Relaxed crystal structures

CuGeSiP3 (Cm), relaxed in HSE06:
{"group": "Cm", "cell": {"a": 12.39, "b": 3.729, "c": 5.346, "beta": 115.48}, "sites": [["Cu", "2a", 0, 0, 0], ["Ge", "2a", 0.3353, 0, 0.3252], ["Si", "2a", 0.6616, 0, 0.6491], ["P", "2a", 0.1627, 0, 0.9033], ["P", "2a", 0.5028, 0, 0.2463], ["P", "2a", 0.8318, 0, 0.5908]]}

Y2GeP (C2/m), relaxed in HSE06:
{"group": "C2/m", "cell": {"a": 14.634, "b": 4.045, "c": 6.718, "beta": 100.07}, "sites": [["Y", "4i", 0.1376, 0, 0.0437], ["Y", "4i", 0.6423, 0, 0.5468], ["Ge", "4i", 0.4973, 0, 0.1818], ["P", "4i", 0.2459, 0, 0.7461]]}
